Relaxed structures: amorphous SiO2/HfO2 with an oxide layer of 50% Te and 50% V

Each slab has the added oxide between SiO2 below and HfO2 above. Learned potentials melted, quenched and relaxed it. DFT then relaxed only its middle, for up to 12 steps.

A slab (Hf24O114Si24Te4V4), relaxed in r2SCAN:
170
Lattice="10.5 0 0 0 10.5 0 0 0 31" pbc="T T F"
O 4.485 0.013 5.244
O 4.401 7.62 5.306
O 4.502 2.638 5.79
Si 3.951 9.093 5.843
O 2.312 8.982 5.884
O 3.802 5.15 5.986
Si 5.057 1.201 6.241
O 6.688 1.162 6.406
O 2.048 3.235 6.618
Si 3.596 3.694 6.634
Si 4.222 6.594 6.587
O 0.42 6.954 7.021
Si 1.615 8.083 7.093
O 10.227 4.294 7.243
O 8.996 0.065 7.293
O 5.656 6.439 7.33
O 4.698 9.013 7.306
O 8.428 6.353 7.519
O 2.917 7.122 7.502
Si 7.608 0.792 7.722
Si 0.862 3.185 7.718
O 4.47 0.941 7.758
Si 9.959 5.845 7.76
O 0.477 1.61 7.901
O 0.916 9.347 7.894
Si 10.395 0.1 8.155
O 4.059 3.789 8.182
Si 6.963 6.134 8.222
O 6.933 4.547 8.512
Si 5.059 10.08 8.454
O 8.03 2.126 8.593
O 6.671 10.283 8.621
O 1.39 3.783 9.145
O 10.254 5.823 9.347
Si 7.11 3.203 9.387
O 5.712 2.413 9.573
Si 4.207 3.009 9.634
O 6.94 6.895 9.648
O 10.057 10.421 9.723
O 4.328 9.879 9.843
O 3.001 1.942 9.896
Si 1.006 5.072 10.049
O 2.275 6.054 10.203
O 0.982 8.241 10.48
O 7.704 3.593 10.849
Si 0.454 9.704 10.86
O 4.294 3.752 11.119
O 1.841 10.491 11.117
Si 2.12 1.559 11.211
Si 2.115 7.318 11.212
Si 6.817 7.261 11.208
O 6.154 8.739 11.28
Si 4.603 9.176 11.259
O 3.597 7.939 11.358
O 0.666 2.209 11.559
O 0.625 4.727 11.557
O 8.235 7.272 12.019
O 5.815 6.32 12.075
O 10.021 9.758 12.175
O 7.85 1.457 12.393
Si 7.922 3.11 12.379
O 2.943 1.987 12.518
Si 0.383 3.491 12.539
O 4.367 10.196 12.492
Si 4.107 3.113 12.63
O 1.566 7.014 12.666
O 9.355 3.504 12.938
V 8.806 0.134 13.104
O 5.177 2.251 13.462
O 6.988 3.841 13.499
O 3.574 4.372 13.518
Si 8.282 7.697 13.598
O 7.84 9.276 13.658
O 1.157 3.618 13.95
Te 5.338 6.451 14.011
O 2.284 9.216 14.127
O 9.602 0.733 14.333
Te 3.949 9.996 14.335
O 7.131 6.857 14.427
O 9.662 7.45 14.364
O 4.933 8.346 14.434
Hf 1.155 7.559 14.524
Si 2.399 4.383 14.675
V 6.41 2.695 14.821
O 2.047 5.908 15.072
O 6.401 0.837 15.172
O 8.024 2.517 15.642
O 5.557 3.489 15.949
O 2.919 3.663 16.005
O 5.076 6.142 16.15
V 7.731 0.878 16.34
O 8.489 9.831 16.345
O 0.802 8.128 16.492
O 2.889 9.802 16.796
O 7.634 7.066 17.29
Hf 9.422 8.311 17.357
Hf 4.053 4.436 17.523
Te 5.8 7.326 17.5
Te 0.386 2.79 17.582
O 6.856 0.971 17.729
V 1.865 9.092 17.848
O 9.498 1.556 17.868
O 0.157 9.731 18.241
O 2.39 4.962 18.342
O 7.516 3.446 18.61
O 5.264 5.905 18.63
O 2.568 7.683 18.591
O 1.619 1.991 18.716
O 4.381 2.917 18.735
O 10.232 4.109 18.776
O 10.107 6.907 18.77
O 8.399 8.952 19.069
Hf 6.183 2.172 19.336
O 2.414 9.984 19.464
Hf 9.303 0.325 19.619
O 4.931 0.527 19.61
Hf 1.063 5.607 19.645
Hf 3.098 1.359 20.019
O 5.026 8.222 20.024
Hf 8.475 3.964 20.189
O 7.406 5.9 20.231
O 7.382 0.597 20.263
Hf 8.77 7.349 20.268
Hf 3.043 8.393 20.546
O 9.569 2.252 20.756
O 9.81 5.461 20.919
O 4.176 5.146 21.021
Hf 5.567 6.455 21.031
O 1.496 7.115 20.963
Hf 5.932 9.919 21.041
O 10.179 9.852 21.015
O 6.795 3.122 21.089
O 1.507 3.963 21.127
O 1.791 1.084 21.546
O 4.197 2.346 21.591
O 7.097 8.285 21.555
O 3.953 10.113 21.748
O 9.476 7.622 22.111
Hf 0.448 2.417 22.307
O 3.917 7.578 22.291
Hf 3.113 4.16 22.414
Hf 0.142 5.949 22.818
Hf 5.783 2.512 22.902
O 6.436 6.15 22.861
Hf 10.435 9.375 22.916
O 6.644 0.336 22.969
O 2.099 5.707 23.114
Hf 3.003 0.615 23.349
O 10.193 4.04 23.395
Hf 7.865 7.659 23.431
O 10.151 0.872 23.492
O 2.25 2.544 23.521
O 4.884 4.167 23.623
O 7.672 2.747 23.687
O 1.717 9.671 23.653
O 0.631 7.581 23.901
Hf 2.722 7.739 23.904
O 8.807 9.338 24.048
O 8.928 6.08 24.137
O 4.719 1.358 24.173
Hf 8.441 0.996 24.607
Hf 5.526 5.881 24.646
O 3.839 9.472 24.605
Hf 5.758 9.923 24.586
Hf 8.565 4.123 24.822
O 6.324 7.951 24.757
O 3.772 6.612 25.149
O 6.911 4.882 25.62
O 9.163 2.468 25.726
O 6.998 0.304 25.777

A slab (Hf24O114Si24Te4V4), relaxed in r2SCAN:
170
Lattice="10.5 0 0 0 10.5 0 0 0 30" pbc="T T F"
O 0.985 2.749 5.207
O 1.237 5.369 5.333
O 4.037 5.784 5.404
O 2.121 0.061 5.581
O 10.129 0.573 5.581
O 2.299 7.861 5.558
O 9.185 4.072 5.789
Si 1.067 1.28 5.916
Si 0.334 4.105 5.904
O 6.572 4.59 5.892
Si 2.515 6.272 5.881
O 8.583 8.67 5.886
O 7.373 2.01 5.969
O 6.233 7.219 5.952
Si 5.492 5.781 6.218
Si 7.741 3.559 6.42
O 6.373 9.893 6.426
Si 1.964 9.177 6.456
Si 9.562 9.841 6.494
Si 7.108 8.425 6.585
Si 7.122 0.737 6.984
O 0.416 9.106 7.006
O 8.574 0.166 7.511
O 1.441 1.63 7.485
O 0.587 4.054 7.504
O 2.531 6.176 7.499
O 5.068 5.57 7.779
O 2.905 9.26 7.782
O 3.155 3.699 8.049
O 7.752 3.458 8.076
O 7.347 8.009 8.144
O 6.284 1.317 8.24
Si 1.657 3.068 8.221
Si 3.575 5.255 8.333
Si 6.993 2.471 9.14
O 9.791 7.787 9.124
Si 2.87 9.155 9.398
Si 8.254 8.127 9.462
O 0.744 5.641 9.671
O 1.102 3.065 9.773
O 1.743 8.084 9.791
O 3.577 5.586 9.901
O 5.821 3.168 10.008
O 2.57 0.121 10.053
O 8.053 1.754 10.147
Si 0.459 7.188 10.053
O 4.252 8.622 10.164
O 8.239 9.567 10.181
O 7.764 6.918 10.377
Si 0.751 4.371 10.684
Si 8.015 0.399 11.054
Si 3.34 5.311 11.478
Si 5.859 3.691 11.551
O 7.023 4.768 11.617
O 0.059 7.144 11.643
Si 2.64 0.216 11.688
O 6.546 0.199 11.697
O 1.97 4.522 11.738
O 9.945 4.568 11.654
Si 7.154 6.362 11.74
O 5.753 7.098 11.943
V 4.24 8.156 11.907
O 4.492 4.368 12.038
O 3.969 1.049 12.134
O 9.158 0.537 12.198
O 2.717 9.176 12.176
O 1.286 0.869 12.276
O 3.262 6.719 12.284
Si 9.852 5.97 12.529
O 6.115 2.512 12.596
Si 5.517 1.005 12.654
O 8.337 6.47 12.866
O 4.978 9.2 13.048
Si 10.448 0.653 13.152
O 0.067 5.772 13.989
O 0.053 9.802 14.108
O 10.351 1.896 14.206
O 5.66 0.703 14.26
O 5.806 7.957 14.947
Te 4.832 9.69 15.09
O 9.129 7.664 15.388
O 2.163 1.075 15.475
V 0.986 2.147 15.568
O 1.743 3.805 15.591
V 9.916 6.087 15.604
V 9.805 9.264 15.609
O 8.628 10.357 15.994
O 8.861 4.929 16.111
Te 5.683 6.743 16.391
O 5.97 10.097 16.529
O 0.585 6.355 16.793
O 7.494 2.365 17.005
Te 2.65 4.594 17.041
O 0.298 9.049 16.957
O 0.277 2.063 17.097
O 4.195 7.587 17.143
O 7.211 7.313 17.255
O 3.92 3.241 17.407
Hf 7.407 0.419 17.622
Te 7.434 3.999 17.82
O 1.589 4.035 18.502
Hf 0.666 7.836 18.604
O 8.251 9.418 18.677
O 2.374 9.008 18.766
O 5.714 0.9 18.869
O 9.134 1.189 18.963
O 8.965 3.931 18.951
O 5.566 6.246 19.024
O 2.196 6.479 19.012
O 2.246 1.376 19.116
O 9.335 6.825 19.139
O 5.671 8.771 19.139
Hf 4.184 2.187 19.172
Hf 0.293 2.303 19.165
O 6.208 3.52 19.319
Hf 7.357 7.627 19.309
Hf 3.929 7.744 19.287
O 0.295 9.124 20.148
O 3.789 3.836 20.317
Hf 2.131 10.258 20.41
Hf 2.079 5.042 20.474
Hf 5.494 5.01 20.538
Hf 9.396 5.291 20.5
Hf 9.031 10.297 20.472
O 0.391 3.827 20.609
Hf 5.743 10.186 20.591
O 7.429 5.971 20.845
O 3.834 9.108 20.808
O 0.386 1.058 20.92
O 4.054 1.113 20.948
O 7.383 0.957 21.043
O 0.526 6.346 21.026
O 3.884 6.315 20.977
O 7.483 8.856 20.951
O 2.168 5.134 22.637
O 5.678 5.139 22.633
O 9.175 5.138 22.64
O 2.17 10.382 22.635
O 5.679 10.385 22.633
O 9.181 10.385 22.629
O 2.173 2.406 22.835
O 5.676 2.41 22.825
O 9.174 2.412 22.827
O 2.183 7.659 22.832
O 5.683 7.662 22.824
O 9.185 7.66 22.832
Hf 0.422 1.292 23.118
Hf 3.926 1.294 23.12
Hf 7.427 1.294 23.114
Hf 0.432 6.542 23.125
Hf 3.932 6.545 23.119
Hf 7.432 6.545 23.119
Hf 2.174 3.877 24.22
Hf 5.677 3.879 24.214
Hf 9.174 3.878 24.22
Hf 2.183 9.128 24.221
Hf 5.685 9.127 24.215
Hf 9.185 9.13 24.216
O 0.42 2.725 24.647
O 3.928 2.729 24.645
O 7.424 2.728 24.643
O 0.426 5.167 24.597
O 3.924 5.169 24.587
O 7.423 5.171 24.592
O 3.938 7.977 24.647
O 7.432 7.978 24.645
O 0.426 10.417 24.59
O 3.929 10.419 24.589
O 7.436 10.419 24.584
O 0.437 7.975 24.652

A slab (Hf24O114Si24Te4V4), relaxed in r2SCAN:
170
Lattice="10.5 0 0 0 10.5 0 0 0 30" pbc="T T F"
O 5.09 1.649 5.249
O 3.092 10.142 5.232
O 2.459 2.173 5.265
O 7.808 2.2 5.514
O 2.63 7.328 5.539
Si 3.602 1.123 5.734
O 10.441 2.784 5.829
O 6.095 4.151 5.776
O 2.141 4.635 5.922
O 9.418 0.23 5.992
Si 6.279 2.517 5.966
O 0.182 6.115 5.984
Si 3.26 8.761 6.082
Si 1.507 3.139 6.161
Si 9.194 1.832 6.29
Si 1.749 6.162 6.315
O 4.846 8.746 6.305
O 8.343 5.433 6.421
O 9.32 8.074 6.549
O 6.265 6.781 6.721
Si 6.777 5.261 6.766
O 7.219 9.412 6.844
Si 9.443 6.507 6.92
Si 8.832 9.543 6.945
Si 6.088 8.315 7.212
O 3.617 1.126 7.365
O 6.202 2.205 7.565
O 2.619 8.9 7.56
O 1.699 2.822 7.756
O 8.988 1.961 7.915
O 1.749 6.509 7.922
O 6.53 4.688 8.266
Si 3.077 2.262 8.392
O 9.324 9.931 8.444
O 4.138 3.494 8.492
Si 5.746 3.326 8.643
O 9.465 6.393 8.552
Si 2.61 7.685 8.634
O 5.972 8.357 8.844
O 3.969 6.852 8.948
Si 9.182 0.897 9.157
O 2.959 1.502 9.78
Si 5.205 7.338 9.872
O 0.02 1.138 10.04
O 2.037 8.27 10.012
O 6.34 3.309 10.15
Si 9.213 6.501 10.143
O 7.991 0.998 10.257
O 5.958 6.033 10.4
O 8.376 7.803 10.639
O 8.383 5.159 10.698
O 0.158 6.768 10.823
Si 6.794 4.748 10.861
O 4.661 8.092 11.184
O 5.9 10.344 11.185
Si 1.108 8.032 11.324
Si 3.228 1.396 11.352
Si 7.26 0.574 11.647
Si 0.39 0.696 11.559
O 0.522 9.576 11.609
O 4.338 2.459 11.771
O 3.448 10.371 11.805
O 1.732 1.656 11.969
Si 4.784 9.479 11.965
O 6.308 4.328 12.373
V 8.332 8.2 12.405
O 8.109 9.991 12.502
O 6.806 1.806 12.629
O 10.047 1.458 12.71
O 1.781 7.454 12.671
Si 5.574 2.902 12.754
O 7.076 7.362 12.883
O 0.729 4.332 13.138
O 9.699 7.592 13.226
O 5.091 9.312 13.539
V 0.756 2.681 13.578
Te 8.764 4.29 14.01
Hf 0.791 6.486 14.123
O 4.887 2.967 14.185
O 2.055 2.359 14.532
O 9.872 2.887 14.748
O 9.606 5.582 15.015
O 2.439 5.567 15.056
O 7.382 3.674 15.165
O 6.505 7.623 15.398
Te 4.994 9.332 15.434
O 3.671 0.209 15.494
O 3.722 7.923 15.489
Hf 3.901 2.187 15.718
O 1.095 7.536 15.914
Te 7.59 1.942 16.071
O 9.182 8.356 16.237
O 0.683 10.379 16.322
O 5.789 1.869 16.505
Te 2.67 6.702 16.527
V 7.561 7.824 16.672
O 3.091 3.198 17.156
V 10.279 9.421 17.215
O 6.958 9.253 17.35
O 8.27 2.812 17.527
O 7.503 6.531 17.829
O 9.119 10.401 17.998
O 0.738 8.798 18.664
O 3.587 8.508 18.761
O 3.746 1.073 18.852
O 1.09 4.418 18.89
O 5.993 4.587 18.944
O 1.129 1.222 18.988
Hf 2.349 2.856 18.967
O 6.677 1.208 19.189
Hf 7.445 3.278 19.324
Hf 2.511 10.049 19.301
O 6.329 7.993 19.399
Hf 7.512 9.782 19.369
Si 7.471 6.591 19.544
O 8.502 5.179 19.723
O 8.651 7.769 19.785
O 9.171 2.8 20.294
O 3.804 3.119 20.355
Hf 10.411 4.617 20.421
Hf 5.051 1.224 20.473
Hf 4.698 8.175 20.494
Hf 10.392 8.318 20.524
Hf 10.362 1.234 20.563
Hf 4.937 4.782 20.602
O 3.84 6.398 20.605
O 9.118 10.126 20.589
O 0.651 6.491 20.908
O 3.774 10.025 20.867
O 1.118 2.93 21.024
O 6.315 2.97 21.04
O 6.569 6.241 20.974
O 1.167 9.939 20.986
O 6.282 9.989 21.005
O 10.437 1.21 22.647
O 10.433 4.705 22.647
O 10.435 8.207 22.649
O 5.187 1.205 22.659
O 5.183 4.7 22.66
O 5.184 8.196 22.66
O 2.466 1.204 22.843
O 2.462 4.709 22.845
O 2.464 8.207 22.845
O 7.715 1.203 22.852
O 7.709 4.7 22.86
O 7.713 8.202 22.855
Hf 6.598 2.95 23.147
Hf 1.349 2.956 23.126
Hf 1.348 6.457 23.128
Hf 6.598 6.451 23.147
Hf 1.349 9.957 23.128
Hf 6.601 9.952 23.142
Hf 3.933 1.203 24.239
Hf 9.19 1.204 24.238
Hf 3.931 4.704 24.241
Hf 9.19 4.701 24.239
Hf 3.931 8.203 24.241
Hf 9.188 8.203 24.238
O 5.228 2.95 24.619
O 10.485 2.956 24.604
O 5.229 6.448 24.619
O 10.484 6.454 24.605
O 5.228 9.953 24.61
O 10.483 9.958 24.603
O 8.043 2.95 24.672
O 2.786 2.955 24.655
O 2.786 6.457 24.66
O 8.044 6.454 24.669
O 2.785 9.955 24.663
O 8.042 9.954 24.669

A slab (Hf24O114Si24Te4V4), relaxed in r2SCAN:
170
Lattice="10.5 0 0 0 10.5 0 0 0 30" pbc="T T F"
O 4.387 8.602 5.2
O 2.157 7.042 5.34
O 7.006 9.18 5.365
O 1.742 9.541 5.418
O 4.971 0.527 5.611
O 9.665 8.575 5.628
Si 2.89 8.423 5.776
Si 5.517 9.542 5.917
O 10.315 5.756 6.02
O 10.125 0.453 6.148
O 5.868 2.868 6.055
O 2.182 4.626 6.08
O 7.888 6.806 6.124
O 8.047 4.34 6.225
Si 8.16 8.385 6.199
Si 0.329 9.527 6.238
Si 1.388 6 6.318
O 3.144 2.26 6.363
Si 4.702 1.822 6.522
O 0.4 2.81 6.539
Si 8.85 5.644 6.689
Si 1.938 3.24 6.843
Si 7.188 3.207 6.947
Si 9.874 1.693 7.12
O 8.286 2.009 7.102
O 3.113 8.473 7.393
O 5.635 9.435 7.53
O 1.496 6.551 7.849
O 8.072 8.752 7.793
O 0.643 9.047 7.776
O 4.987 1.571 8.114
O 8.966 5.626 8.312
Si 1.843 8.073 8.317
O 1.97 3.516 8.428
O 6.578 3.609 8.416
O 10.328 1.296 8.605
Si 6.776 9.222 8.657
Si 5.455 2.712 9.177
O 7.261 0.082 9.407
O 4.167 3.53 9.657
Si 2.63 3.08 9.822
O 2.21 8.236 9.848
O 6.18 8.274 9.825
Si 9.146 5.307 9.873
Si 0.571 1.161 10.046
O 2.176 1.506 9.971
O 8.641 3.793 10.196
O 0.184 5.488 10.399
O 5.928 2.03 10.54
O 8.275 6.375 10.7
O 0.282 10.214 10.692
Si 6.865 0.761 10.824
O 10.498 2.26 11.084
O 2.12 3.863 11.124
Si 9.01 2.769 11.409
Si 2.676 7.902 11.359
Si 5.794 8.583 11.388
Si 1.315 5.186 11.525
O 8.14 1.414 11.552
O 2.438 6.337 11.624
O 4.225 8.262 11.598
O 6.083 10.156 11.698
O 9.446 8.367 11.97
Si 8.325 7.194 12.09
Si 0.184 9.398 12.086
O 6.819 7.744 12.321
O 1.639 8.697 12.328
O 8.925 3.619 12.766
O 0.62 5.048 12.989
O 8.759 6.216 13.296
O 10.444 10.422 13.33
Si 9.598 4.86 13.557
O 4.53 7.973 14.512
O 9.567 1.795 14.95
O 9.593 4.538 15.135
O 0.241 8.384 15.165
Te 10.412 10.324 15.229
O 7.235 3.433 15.44
O 6.381 5.993 15.404
O 8.575 9.93 15.42
Te 1.839 7.25 15.464
V 4.929 6.927 15.672
O 3.427 0.549 15.766
V 8.77 3.006 15.834
O 3.541 5.957 15.929
Te 3.385 2.406 15.953
O 6.046 10.064 16.086
O 2.644 8.6 16.503
Hf 7.384 5.227 16.914
V 7.536 10.315 16.869
O 1.858 2.405 17.043
O 8.212 1.446 17.135
O 4.867 2.479 17.092
O 1.084 6.432 17.067
O 5.226 7.819 17.201
Hf 4.291 9.802 17.154
O 8.781 3.83 17.455
O 8.546 6.759 17.54
O 8.276 9.348 18.005
O 6.084 0.158 18.503
O 6.28 5.46 18.519
O 3.386 0.692 18.648
Te 1.733 7.321 18.706
O 10.476 0.759 18.811
O 3.351 6.142 18.939
O 3.738 8.783 18.929
Hf 8.826 2.144 18.997
Hf 5.066 2.011 19.138
Hf 1.66 2.055 19.088
O 6.879 2.93 19.14
O 0.012 3.293 19.119
O 3.373 3.251 19.15
V 8.629 7.528 19.06
O 10.241 8.242 19.073
Hf 5.085 7.26 19.276
O 6.952 7.998 19.442
O 1.14 6.007 19.946
O 8.69 5.991 20.049
O 8.43 0.716 20.373
Hf 6.783 4.585 20.39
Hf 6.827 9.921 20.4
Hf 10.393 9.954 20.416
Hf 3.403 4.703 20.473
Hf 10.311 4.666 20.535
Hf 3.373 10.047 20.497
O 5.108 0.703 20.736
O 1.691 0.762 20.664
O 5.158 5.879 20.763
O 5.106 3.422 20.892
O 8.601 3.52 20.897
O 1.636 8.747 20.886
O 8.686 8.766 20.931
O 1.635 3.605 20.976
O 5.088 8.637 20.955
O 3.367 4.626 22.585
O 6.869 4.622 22.584
O 10.366 4.625 22.584
O 3.373 9.871 22.58
O 6.868 9.875 22.582
O 10.374 9.876 22.579
O 3.37 2.098 22.771
O 6.865 2.097 22.775
O 10.367 2.1 22.777
O 3.368 7.346 22.781
O 6.872 7.345 22.772
O 10.364 7.349 22.778
Hf 1.618 3.215 23.064
Hf 5.116 3.217 23.066
Hf 8.616 3.215 23.066
Hf 1.617 8.462 23.063
Hf 5.12 8.463 23.064
Hf 8.617 8.465 23.063
Hf 3.37 0.627 24.162
Hf 6.866 0.629 24.166
Hf 10.369 0.627 24.164
Hf 3.364 5.877 24.171
Hf 6.868 5.879 24.168
Hf 10.363 5.877 24.169
O 1.615 4.581 24.539
O 5.114 4.585 24.541
O 8.615 4.585 24.539
O 1.622 9.831 24.535
O 5.121 9.834 24.537
O 8.621 9.838 24.531
O 1.621 1.773 24.587
O 5.115 1.778 24.593
O 8.615 1.778 24.593
O 1.611 7.024 24.593
O 5.12 7.026 24.591
O 8.613 7.029 24.598

A slab (Hf24O114Si24Te4V4), relaxed in r2SCAN:
170
Lattice="10.5 0 0 0 10.5 0 0 0 30" pbc="T T F"
O 1.002 2.716 5.248
O 2.104 0.169 5.311
O 2.278 7.878 5.27
O 9.487 4.816 5.366
O 1.642 5.239 5.377
O 3.65 2.209 5.514
O 10.461 9.365 5.573
Si 0.465 4.179 5.791
Si 2.14 1.703 5.863
Si 1.547 9.244 5.852
O 7.857 9.764 5.919
O 6.905 5.936 6.014
O 4.192 6.049 5.956
Si 2.596 6.413 5.975
O 9.032 7.354 5.956
O 5.622 3.816 6.113
Si 8.516 5.862 6.227
O 6.033 1.217 6.285
Si 9.152 8.893 6.385
Si 4.952 2.414 6.461
Si 5.515 5.344 6.628
Si 6.982 0.121 6.987
O 0.287 3.91 7.381
O 2.01 1.713 7.499
O 2.138 6.531 7.53
O 1.738 9.137 7.456
O 8.753 5.523 7.791
O 6.092 9.52 7.817
O 8.085 0.843 7.971
O 4.447 2.524 8.012
O 9.304 9.105 8.02
O 5.449 5.414 8.264
O 3.814 0.083 8.379
Si 2.284 7.912 8.352
Si 3.244 1.565 8.541
Si 9.769 4.477 8.481
O 3.886 8.082 8.601
Si 4.805 9.402 8.788
Si 9.171 10.494 8.862
O 0.181 0.596 9.223
O 8.838 3.424 9.308
O 0.144 5.206 9.653
O 1.381 7.853 9.654
Si 5.203 5.067 9.889
O 2.837 1.949 10.029
O 5.546 9.479 10.199
O 6.713 4.732 10.342
O 4.304 3.834 10.44
O 8.886 10.34 10.498
Si 7.99 3.848 10.634
O 4.704 6.419 10.713
Si 10.458 0.302 10.838
Si 10.384 5.337 11.241
Si 1.195 8.004 11.233
Si 3.869 2.406 11.305
O 7.684 2.439 11.382
O 0.727 9.534 11.525
O 4.258 0.746 11.563
O 8.886 4.821 11.593
O 0.252 1.624 11.746
O 0.129 6.866 11.722
Si 5.266 10.016 11.68
O 2.603 7.648 11.912
Si 4.159 7.222 12.018
O 0.808 4.309 12.095
O 6.624 0.137 12.386
O 4.893 8.627 12.437
O 2.712 2.641 12.451
Si 1.136 2.77 12.492
O 5.215 2.802 12.47
Te 6.748 1.928 12.974
O 4.295 6.25 13.312
O 0.691 2.667 14.107
O 5.491 0.855 14.788
Si 4.699 6.411 14.851
O 6.356 6.367 14.881
O 9.316 0.685 15.041
Te 10.395 3.988 15.176
O 4.148 7.886 15.392
O 1.343 4.844 15.82
O 4.154 5.219 15.78
O 0.377 8.65 16.224
O 8.104 7.989 16.327
V 5.688 1.108 16.374
V 9.094 1.202 16.512
O 2.267 0.643 16.631
O 7.384 1.652 16.56
Te 7.21 6.306 16.587
O 10.01 2.806 16.68
O 4.436 2.309 16.799
Te 3.28 8.551 16.966
V 9.668 8.257 17.189
O 5.33 10.15 17.187
Hf 2.916 5.031 17.296
O 2.427 6.947 17.298
O 5.684 6.972 17.358
V 2.953 1.683 17.628
O 10.015 6.619 17.596
O 9.613 10.449 17.607
O 2.047 3.202 17.756
O 4.056 8.428 18.838
O 4.123 5.167 18.915
O 3.898 1.017 18.975
O 7.012 5.475 19.013
O 6.698 1.141 19.149
O 9.416 8.496 19.105
O 1.502 1.315 19.177
O 1.557 5.148 19.162
Hf 0.484 3.232 19.29
O 6.613 8.479 19.34
O 1.336 8.552 19.333
Hf 5.459 6.707 19.429
Hf 5.448 10.16 19.448
Hf 0.128 6.676 19.618
Hf 0.076 10.291 19.604
O 9.543 1.844 19.662
O 9.632 4.676 19.702
Hf 7.844 1.417 20.696
Hf 2.947 4.95 20.726
Hf 7.93 5.066 20.712
Hf 2.879 1.43 20.795
Hf 2.76 8.458 20.771
Hf 8.009 8.482 20.782
O 3.83 3.173 20.867
O 3.965 6.774 20.903
O 9.169 6.797 20.989
O 3.981 10.112 20.963
O 9.142 10.19 20.967
O 1.317 3.22 21.103
O 7.118 3.254 21.179
O 1.435 6.717 21.232
O 6.629 6.704 21.231
O 6.635 10.196 21.248
O 1.402 10.266 21.244
O 2.581 1.477 22.886
O 7.828 1.473 22.874
O 2.584 4.975 22.892
O 7.831 4.98 22.876
O 2.581 8.47 22.885
O 7.829 8.472 22.88
O 0.056 1.476 23.075
O 5.301 1.466 23.074
O 0.057 4.972 23.08
O 5.306 4.969 23.083
O 0.056 8.474 23.074
O 5.304 8.466 23.08
Hf 1.174 3.224 23.374
Hf 6.417 3.218 23.358
Hf 1.175 6.723 23.371
Hf 6.423 6.719 23.368
Hf 1.172 10.223 23.365
Hf 6.418 10.218 23.363
Hf 3.837 1.465 24.471
Hf 9.084 1.472 24.459
Hf 3.84 4.966 24.476
Hf 9.084 4.972 24.462
Hf 3.837 8.464 24.471
Hf 9.087 8.473 24.462
O 2.545 3.217 24.849
O 7.792 3.225 24.825
O 2.545 6.725 24.848
O 7.794 6.724 24.841
O 2.545 10.222 24.837
O 7.793 10.228 24.832
O 4.988 3.212 24.893
O 10.232 3.221 24.895
O 4.988 6.714 24.898
O 10.234 6.725 24.889
O 4.988 10.215 24.896
O 10.234 10.223 24.888
